Relaxed structures from a DFT study of these cases:
- Ti in place of one Si atom in the top plane of the Si-terminated Mo3Si(110) surface
- Ti in place of one Si atom 3.2 Å below the Si-terminated Mo3Si(110) surface

They can include metastable forms, forms that only their symmetry keeps from distorting, and reference structures, such as a clean host or a free molecule. Many lattices were held, and may come from another functional. Learned potentials proposed many of the starting structures, and made any amorphous part.

A slab (36 Mo, 15 Si and 1 Ti atoms), relaxed in rev-vdW-DF2 with the first 16 atoms held:
52
Lattice="8.4742 0 0 -2.8247 7.9895 0 0 0 23.9" pbc="T T F"
Si 0 0 5.5
Si 4.237 0 5.5
Si -1.412 3.995 5.5
Si 2.825 3.995 5.5
Mo 6.356 1.498 6.365
Mo 0.706 2.497 6.365
Mo 0.706 5.493 6.365
Mo 3.531 6.491 6.365
Mo 2.119 0 7.23
Mo 3.531 1.997 7.23
Mo 4.943 3.995 7.23
Mo -2.119 5.992 7.23
Mo 7.768 0.499 8.095
Mo -0.706 3.495 8.095
Mo 2.119 4.494 8.095
Mo 2.119 7.49 8.095
Si 1.408 1.998 8.933
Si 5.65 1.997 8.933
Si 0 5.992 8.932
Si 4.235 5.996 8.933
Mo 3.509 0.516 9.827
Mo 3.552 3.481 9.833
Mo 6.333 4.509 9.827
Mo -2.099 7.476 9.837
Mo 6.348 0.008 10.674
Mo 7.758 2.001 10.674
Mo 0.704 3.995 10.662
Mo 2.118 5.994 10.662
Mo 2.11 1.5 11.553
Mo 4.96 2.485 11.558
Mo 4.938 5.5 11.553
Mo -0.697 6.485 11.553
Si 4.233 0.004 12.405
Si 8.464 0.007 12.41
Si 2.819 3.999 12.391
Si 7.057 3.997 12.406
Mo 0.613 2.546 13.267
Mo 0.799 5.427 13.279
Mo 3.452 6.562 13.267
Mo 6.414 1.457 13.36
Mo 3.513 2.008 14.08
Mo 4.927 4.008 14.079
Mo -2.115 5.985 14.11
Mo -0.698 7.988 14.11
Mo -0.784 3.563 15.049
Mo 2.028 7.541 15.049
Mo 7.871 0.427 15.08
Mo 2.234 4.412 15.068
Si 1.348 2.044 15.655
Si 0.066 5.945 15.655
Si 4.171 6.038 15.654
Ti 5.712 1.953 15.88

A slab (36 Mo, 15 Si and 1 Ti atoms), relaxed in rev-vdW-DF2 with the first 16 atoms held:
52
Lattice="8.4742 0 0 -2.8247 7.9895 0 0 0 23.9" pbc="T T F"
Si 0 0 5.5
Si 4.237 0 5.5
Si -1.412 3.995 5.5
Si 2.825 3.995 5.5
Mo 6.356 1.498 6.365
Mo 0.706 2.497 6.365
Mo 0.706 5.493 6.365
Mo 3.531 6.491 6.365
Mo 2.119 0 7.23
Mo 3.531 1.997 7.23
Mo 4.943 3.995 7.23
Mo -2.119 5.992 7.23
Mo 7.768 0.499 8.095
Mo -0.706 3.495 8.095
Mo 2.119 4.494 8.095
Mo 2.119 7.49 8.095
Si 1.41 2 8.936
Si 5.648 1.999 8.925
Si 0.016 5.981 8.929
Si 4.234 5.993 8.935
Mo 3.5 0.503 9.838
Mo 3.558 3.476 9.823
Mo 6.341 4.522 9.838
Mo -2.086 7.467 9.816
Mo 6.344 0.01 10.66
Mo 7.755 2.005 10.66
Mo 0.715 3.986 10.677
Mo 2.13 5.987 10.677
Mo 2.131 1.53 11.567
Mo 4.961 2.484 11.554
Mo 4.918 5.47 11.567
Mo -0.69 6.48 11.556
Si 4.228 0.004 12.425
Si 2.82 3.998 12.429
Si 7.055 4.002 12.425
Ti -2.816 7.983 12.471
Mo 6.417 1.455 13.32
Mo 0.636 2.591 13.288
Mo 0.775 5.444 13.301
Mo 3.419 6.526 13.288
Mo 3.515 2.009 14.13
Mo 4.927 4.006 14.13
Mo -2.107 5.982 14.175
Mo -0.692 7.982 14.175
Mo -0.792 3.538 15.099
Mo 2.171 4.458 15.136
Mo 2.051 7.557 15.099
Mo 7.795 0.481 15.171
Si 5.679 1.976 15.695
Si 1.336 2.054 15.672
Si 0.081 5.935 15.694
Si 4.159 6.047 15.672
